Relaxed structures: In0.75Ga0.25As0.8125P0.1875/In0.375Ga0.625As0.8125P0.1875 on In0.5Al0.5As(001)

Each layer is strained to the substrate's lattice, and an alloy is one quasirandom cell.

Bulk In0.75Ga0.25As0.8125P0.1875, strained in its (001) plane (13 As, 4 Ga, 12 In and 3 P atoms), relaxed in r2SCAN+rVV10:
32
Lattice="8.3099 0 0 0 8.3099 0 0 0 12.0075" pbc="T T T"
In 4.207 0.014 0.701
In 8.252 0.017 0.7
In 0.001 4.139 0.762
Ga 4.168 4.135 0.752
P 2.187 4.151 2.105
As 6.14 4.063 2.243
As 2.074 8.306 2.196
As 6.23 0.101 2.342
In 2.097 2.142 3.692
Ga 6.215 2.113 3.741
In 2.1 6.16 3.69
In 6.218 6.207 3.741
As 4.254 2.106 5.201
As 8.212 2.12 5.172
As 0.006 6.198 5.264
As 4.154 6.206 5.294
In 4.206 0.023 6.773
In 8.247 0.025 6.767
In 4.21 4.133 6.857
In 8.252 4.135 6.852
P 2.076 4.143 8.227
As 2.08 0.009 8.254
P 6.23 4.153 8.429
As 6.213 0.001 8.461
In 2.097 2.133 9.746
In 2.098 6.173 9.747
Ga 6.212 2.152 9.77
Ga 6.215 6.156 9.775
As 8.22 2.102 11.158
As 4.241 2.191 11.248
As 8.213 6.209 11.185
As 4.254 6.115 11.274

Bulk In0.375Ga0.625As0.8125P0.1875, strained in its (001) plane (13 As, 10 Ga, 6 In and 3 P atoms), relaxed in r2SCAN+rVV10:
32
Lattice="8.3099 0 0 0 8.3099 0 0 0 11.3533" pbc="T T T"
Ga 8.303 4.128 0.639
Ga 4.162 4.169 0.611
Ga 4.155 8.295 0.637
In 0.001 0.021 0.675
As 2.09 4.082 1.989
As 6.221 4.08 1.988
As 2.2 0.074 2.106
As 6.111 0.075 2.105
Ga 2.124 2.11 3.482
Ga 6.186 2.117 3.475
In 2.157 6.2 3.547
In 6.154 6.193 3.536
As 8.304 2.071 4.799
As 4.161 2.182 4.922
As 8.304 6.248 4.977
P 4.162 6.13 5.098
In 8.308 4.121 6.444
Ga 4.16 4.165 6.409
In 4.194 8.307 6.442
In 8.263 0.04 6.486
As 2.196 4.156 7.889
As 6.115 4.153 7.893
As 2.09 8.308 7.995
P 6.212 8.308 8.003
Ga 6.186 2.061 9.231
Ga 2.122 2.106 9.262
Ga 2.157 6.202 9.313
Ga 6.157 6.244 9.282
As 8.303 2.169 10.525
As 4.161 2.069 10.638
As 8.305 6.137 10.576
P 4.163 6.239 10.678

A superlattice of the two layers (40 As, 21 Ga, 27 In and 8 P atoms), relaxed in r2SCAN:
96
Lattice="8.3099 0 0 0 8.3099 0 0 0 35.0411" pbc="T T T"
In 4.163 0.024 0.714
In 8.292 0.095 0.73
In 0.035 4.078 0.767
Ga 4.12 4.134 0.778
As 6.14 4.037 2.215
P 2.177 4.123 2.166
As 2.077 0.02 2.262
As 6.223 0.127 2.318
Ga 6.205 2.117 3.748
In 2.093 6.158 3.71
In 6.227 6.205 3.697
In 2.105 2.142 3.765
As 4.27 2.108 5.239
As 8.196 2.121 5.192
As 4.174 6.205 5.282
As 8.299 6.198 5.264
In 4.216 0.011 6.783
In 8.239 0.021 6.771
In 4.215 4.147 6.871
In 8.248 4.141 6.86
P 2.075 4.146 8.237
As 2.078 0.009 8.251
P 6.233 4.155 8.442
As 6.219 8.308 8.471
In 2.096 2.129 9.754
Ga 6.219 2.151 9.777
In 2.095 6.18 9.752
Ga 6.221 6.155 9.779
As 8.22 2.102 11.179
As 8.211 6.209 11.194
As 4.248 2.184 11.252
As 4.258 6.123 11.265
In 4.221 0.007 12.716
In 8.238 0.009 12.723
Ga 4.172 4.144 12.741
In 8.302 4.147 12.786
P 2.204 4.166 14.087
As 2.076 8.285 14.193
As 6.117 4.081 14.262
As 6.227 0.087 14.387
In 2.115 2.145 15.636
Ga 6.19 2.126 15.75
In 2.133 6.15 15.7
In 6.195 6.198 15.809
As 8.242 2.192 17.105
As 4.217 2.085 17.213
As 0.037 6.112 17.273
As 4.131 6.23 17.399
In 0.003 0.051 18.637
Ga 8.306 4.094 18.648
Ga 4.158 0.068 18.655
Ga 4.159 4.091 18.658
As 2.08 4.037 20.014
As 6.23 4.059 20.012
As 2.187 0.11 20.101
As 6.128 0.093 20.104
Ga 2.111 2.101 21.526
Ga 6.201 2.111 21.504
In 2.157 6.203 21.514
In 6.158 6.197 21.525
As 8.301 2.07 22.839
As 4.165 2.175 22.936
As 0.002 6.25 22.964
P 4.158 6.132 23.08
Ga 4.16 4.171 24.406
In 4.193 8.299 24.442
In 8.264 0.029 24.496
In -0.001 4.135 24.453
As 2.199 4.158 25.893
As 6.114 4.157 25.895
As 2.092 8.304 25.997
P 6.21 8.302 26.002
Ga 6.186 2.056 27.23
Ga 2.122 2.103 27.266
Ga 2.16 6.205 27.316
Ga 6.157 6.247 27.281
As 8.302 2.162 28.531
As 4.162 2.065 28.641
As 8.304 6.143 28.572
P 4.166 6.243 28.672
In 8.308 0.014 30.044
Ga 8.3 4.135 29.981
Ga 4.163 4.178 29.951
Ga 4.158 8.287 29.995
As 2.092 4.101 31.318
As 6.216 4.09 31.33
As 2.204 0.057 31.465
As 6.106 0.064 31.477
Ga 2.133 2.126 32.786
Ga 6.176 2.13 32.813
In 2.157 6.185 32.927
In 6.152 6.176 32.915
As 0.01 2.1 34.085
As 4.141 2.204 34.251
As 8.301 6.229 34.363
P 4.163 6.105 34.492
